Relaxed point defects in Sr2HoOsO6 (I4/m)

Each is one defect in a periodic cell, named by the atoms that it adds and removes. Nearby atoms may have rearranged, and its site needn't be the most stable one. Unless it was free, the lattice is the bulk crystal's, which may come from another functional.

One O vacancy (Ho8O47Os8Sr16), relaxed in r2SCAN:
79
Lattice="0 11.5053 0 11.5053 0 0 -5.7527 -5.7527 -8.289" pbc="T T T"
O -3.049 -3.003 -6.339
O 2.883 -2.878 -6.331
Sr -0.012 -2.834 -6.285
Sr -2.873 -0.039 -6.258
O -2.871 2.882 -6.331
O 2.912 2.917 -6.331
Sr 2.883 0.011 -6.233
Sr 0.011 2.869 -6.215
Sr 5.754 2.866 -6.216
Sr -2.874 5.728 -6.156
Sr 2.883 5.768 -6.223
Sr 5.709 -2.813 -6.147
O 0.007 0.018 -6.1
O 5.763 0.016 -6.102
O -0.014 5.745 -6.105
O 5.805 5.819 -6.109
O 4.106 -1.057 -4.179
O -1.651 -1.038 -4.162
Os 0.011 0.016 -4.154
O 1.672 1.045 -4.211
O -1.037 1.673 -4.152
O 1.049 4.098 -4.156
O 6.801 4.106 -4.158
Os 0.005 5.76 -4.15
O -1.041 7.416 -4.162
Ho -2.872 -2.874 -4.149
O 6.802 -1.654 -4.133
O 1.048 -1.647 -4.131
Os 5.758 0.008 -4.139
O 7.423 1.031 -4.146
O 4.711 1.664 -4.127
Ho 2.88 2.879 -4.14
Ho 8.616 2.868 -4.147
O -1.647 4.696 -4.11
O 4.102 4.715 -4.127
Os 5.764 5.769 -4.135
O 1.671 6.783 -4.143
O 7.425 6.798 -4.078
O 4.715 7.425 -4.137
Ho 2.863 8.621 -4.143
O 5.739 -0.008 -2.184
O 0.052 0.066 -2.18
O 0.011 5.769 -2.187
O 5.759 5.77 -2.189
Sr 2.878 -0.024 -2.133
Sr 8.636 0.015 -2.066
Sr -0.043 2.94 -2.142
Sr 8.636 5.764 -2.056
Sr 0.001 8.619 -2.073
Sr 5.764 8.622 -2.074
Sr 5.741 2.918 -2.004
O 8.635 2.875 -1.958
Sr 2.879 5.713 -2.031
O 2.882 8.635 -1.958
O 8.665 8.67 -1.958
O 2.704 2.749 -1.95
Ho 0.03 -0.001 0
Ho 5.725 0.001 0
O 3.817 1.129 0
O 9.751 1.258 0
O 6.997 1.806 0
Os 2.647 2.688 0
Os 8.643 2.884 0
O 4.667 3.939 0
O 10.291 3.931 0
O 1.734 4.41 0
O 7.621 4.549 0
Ho 5.75 5.748 0
Ho 11.502 5.758 0
O 3.902 6.956 0
O 9.702 7.011 0
O 1.232 7.575 0
O 7.014 7.613 0
Os 2.887 8.63 0
Os 8.646 8.665 0
O 4.565 9.638 0
O 10.328 9.729 0
O 1.842 10.292 0
O 7.6 10.322 0
